Relaxed point defects in CoGe2 (Cmce)

Each is one defect in a periodic cell, named by the atoms that it adds and removes. Nearby atoms may have rearranged, and its site needn't be the most stable one. Unless it was free, the lattice is the bulk crystal's, which may come from another functional.

As in place of one Co atom (AsCo23Ge48), relaxed in r2SCAN:
72
Lattice="10.7929 0 0 -5.3964 8.3997 5.6073 0 16.7995 22.429" pbc="T T T"
As 1.383 0.002 0.001
Co 9.841 0.002 0.001
Ge 5.414 0.875 0.887
Ge 8.112 1.406 1.404
Ge 2.814 1.526 1.554
Co 1.238 2.775 2.791
Co 9.493 2.863 2.857
Ge 0.018 4.728 3.692
Ge 2.683 4.189 4.199
Ge 8.07 4.193 4.235
Ge 5.382 4.705 4.693
Co -1.253 5.621 5.603
Co 1.288 5.617 5.608
Ge 5.272 6.324 6.559
Ge 2.734 6.998 7.007
Ge 8.223 6.852 7.157
Ge 0.067 6.492 7.528
Ge 5.255 9.355 7.69
Co -1.252 8.405 8.428
Co 1.296 8.399 8.387
Ge 5.39 7.489 9.309
Ge 0.016 10.314 9.296
Ge 2.682 9.815 9.833
Ge -2.707 9.808 9.852
Ge 5.387 10.339 10.359
Co 4.129 8.402 11.216
Co 6.64 8.402 11.216
Co -1.278 11.193 11.218
Co 1.231 11.208 11.219
Ge 0.018 9.277 12.101
Ge 5.407 12.107 12.108
Ge 2.688 9.791 12.604
Ge 8.093 9.783 12.588
Ge -2.716 12.572 12.626
Ge 2.668 12.569 12.595
Ge -0.014 12.059 13.145
Co 6.638 11.179 14.041
Co 4.098 11.25 13.967
Co 1.242 14.024 13.998
Co -1.298 13.953 14.072
Ge 5.382 13.145 14.893
Ge 2.68 12.631 15.412
Ge 8.065 12.635 15.444
Ge -2.708 15.412 15.435
Ge 2.697 15.42 15.451
Ge 0.011 13.096 15.931
Ge 5.414 15.927 15.938
Co 4.118 14.01 16.821
Co 6.627 13.996 16.82
Ge -0.009 14.864 17.679
Ge 2.689 15.395 18.186
Ge 8.078 15.388 18.206
Ge 5.412 14.889 18.743
Ge -0.007 17.714 18.73
Co 4.144 16.798 19.611
Co 6.692 16.804 19.652
Ge -0.141 15.847 20.348
Ge 5.463 18.712 20.511
Ge 2.826 18.351 20.882
Ge -2.663 18.205 21.032
Ge -0.125 18.879 21.479
Co 4.143 19.582 22.436
Co 6.684 19.586 22.43
Ge -0.014 20.499 23.346
Ge -2.713 21.014 23.839
Ge 2.673 21.01 23.803
Ge 5.414 20.475 24.346
Co 4.096 22.34 25.182
Co -4.158 22.428 25.247
Ge -2.582 23.677 26.485
Ge 2.715 23.797 26.635
Ge 0.017 24.328 27.152

As in place of one Ge atom (AsCo24Ge47), relaxed in r2SCAN:
72
Lattice="10.7929 0 0 -5.3964 8.3997 5.6073 0 16.7995 22.429" pbc="T T T"
Ge 5.396 0.884 0.876
Ge 2.738 1.396 1.395
Ge 8.055 1.396 1.395
Co 1.251 2.764 2.79
Co 9.542 2.764 2.79
Ge 0 4.704 3.684
Ge 2.69 4.205 4.198
Ge 8.103 4.205 4.198
Ge 5.396 4.706 4.712
Co -1.262 5.601 5.603
Co 1.262 5.601 5.603
Co -4.145 8.413 5.642
Co 4.145 8.413 5.642
Ge 5.396 6.458 6.481
Ge 2.695 6.987 7.01
Ge 8.098 6.987 7.01
Ge 0 6.484 7.524
As 5.396 9.257 7.554
Co -1.256 8.399 8.411
Co 1.256 8.399 8.411
Ge 5.396 7.492 9.322
Ge 0 10.315 9.292
Ge -2.696 9.807 9.815
Ge 2.696 9.807 9.815
Ge 5.396 10.325 10.358
Co 4.138 8.403 11.211
Co 6.654 8.403 11.211
Co -1.261 11.198 11.209
Co 1.261 11.198 11.209
Ge 0 9.285 12.1
Ge 5.396 12.095 12.106
Ge 2.698 9.789 12.614
Ge 8.095 9.789 12.614
Ge -2.695 12.589 12.613
Ge 2.695 12.589 12.613
Ge 0 12.084 13.129
Co 4.135 11.201 14.015
Co 6.658 11.201 14.015
Co -1.258 14.009 14.013
Co 1.258 14.009 14.013
Ge 5.396 13.118 14.902
Ge 2.697 12.616 15.413
Ge 8.096 12.616 15.413
Ge -2.705 15.413 15.42
Ge 2.705 15.413 15.42
Ge 0 13.118 15.937
Ge 5.396 15.917 15.94
Co 4.136 14.004 16.822
Co 6.657 14.004 16.822
Ge 0 14.883 17.714
Ge 2.697 15.392 18.224
Ge 8.095 15.392 18.224
Ge 5.396 14.883 18.743
Ge 0 17.684 18.747
Co 4.134 16.801 19.629
Co 6.658 16.801 19.629
Ge 0 15.916 20.523
Ge 5.396 18.717 20.506
Ge -2.695 18.214 21.029
Ge 2.695 18.214 21.029
Ge 0 18.729 21.532
Co 4.141 19.607 22.42
Co 6.652 19.607 22.42
Ge 0 20.496 23.3
Ge -2.694 20.988 23.827
Ge 2.694 20.988 23.827
Ge 5.396 20.488 24.344
Co -4.132 22.4 25.235
Co 4.132 22.4 25.235
Ge -2.705 23.816 26.642
Ge 2.705 23.816 26.642
Ge 0 24.313 27.148
